Relaxed structures: Fm-3m Co2FeSi(110) on P4mm BaTiO3(110)

1 cell of Co2FeSi(110) on 1 of BaTiO3(110), with [1-10] along [001]; the film is strained by +2.2% and +0.6% in the plane and −1.6% along its normal. The learned potential PET-MAD placed the film on the substrate, for up to three pairs of terminations. DFT then relaxed up to 6 Å on each side of the interface, with the rest of the substrate held and the rest of the film rigid, and the same atoms of each slab alone.

The interface (7 Ba, 12 Co, 6 Fe, 21 O, 6 Si and 7 Ti atoms), relaxed in r2SCAN+rVV10:
59
Lattice="4.0379 0 0 0 5.6231 0 0 0 44.8" pbc="T T F"
O 1.973 1.396 6.957
Ba 4.036 5.618 7.978
O 3.964 2.929 8.14
Ti 2.059 2.592 8.221
O 1.956 4.353 9.464
O 1.985 1.456 9.627
Ti 2.103 5.542 10.934
O 3.947 5.612 10.931
Ba 0.016 2.79 10.977
O 1.974 1.406 12.359
O 1.974 4.217 12.359
Ba 0.013 0 13.765
Ti 2.087 2.812 13.765
O 3.953 2.812 13.765
O 1.974 1.406 15.171
O 1.974 4.217 15.171
Ti 2.087 0 16.577
O 3.953 0 16.577
Ba 0.013 2.812 16.577
O 1.974 1.406 17.982
O 1.974 4.217 17.982
Ba 0.013 0 19.388
Ti 2.087 2.812 19.388
O 3.953 2.812 19.388
O 1.967 1.422 20.792
O 1.977 4.231 20.843
O 3.939 0.036 22.228
Ba 0.011 2.841 22.177
Ti 2.095 5.612 22.197
O 1.976 1.516 23.541
O 1.94 4.383 23.728
Ti 2.08 2.735 24.882
O 3.934 2.943 24.974
Ba 4.019 0.052 25.178
O 1.94 1.506 26.232
Fe 1.916 1.4 28.112
Co 3.935 2.895 28.334
Si 1.915 4.29 28.323
Co 3.935 5.604 28.423
Si 3.934 1.444 30.191
Co 1.915 2.823 30.229
Co 1.914 0.047 30.26
Fe 3.934 4.223 30.262
Co 3.93 0.043 32.206
Fe 1.912 1.436 32.182
Co 3.931 2.82 32.21
Si 1.913 4.245 32.176
Co 1.916 0.029 34.143
Si 3.935 1.435 34.143
Co 1.916 2.841 34.143
Fe 3.935 4.246 34.143
Co 3.935 0.029 36.087
Fe 1.916 1.435 36.087
Co 3.935 2.841 36.087
Si 1.916 4.246 36.087
Co 1.916 0.029 38.032
Si 3.935 1.435 38.032
Co 1.916 2.841 38.032
Fe 3.935 4.246 38.032

The strained slab of Fm-3m Co2FeSi(110) alone (12 Co, 6 Fe and 6 Si atoms), relaxed in r2SCAN+rVV10:
24
Lattice="4.0379 0 0 0 5.6231 0 0 0 23.04" pbc="T T F"
Fe 1.929 1.528 6.615
Si 1.929 4.339 6.617
Co 3.948 0.077 6.709
Co 3.949 2.979 6.709
Si 3.949 1.528 8.543
Co 1.93 0.128 8.604
Co 1.929 2.927 8.604
Fe 3.949 4.339 8.596
Fe 1.93 1.528 10.536
Si 1.93 4.339 10.536
Co 3.949 0.138 10.554
Co 3.949 2.917 10.554
Co 1.93 0.122 12.492
Si 3.949 1.528 12.492
Co 1.93 2.934 12.492
Fe 3.949 4.339 12.492
Co 3.949 0.122 14.437
Fe 1.93 1.528 14.437
Co 3.949 2.934 14.437
Si 1.93 4.339 14.437
Co 1.93 0.122 16.381
Si 3.949 1.528 16.381
Co 1.93 2.934 16.381
Fe 3.949 4.339 16.381
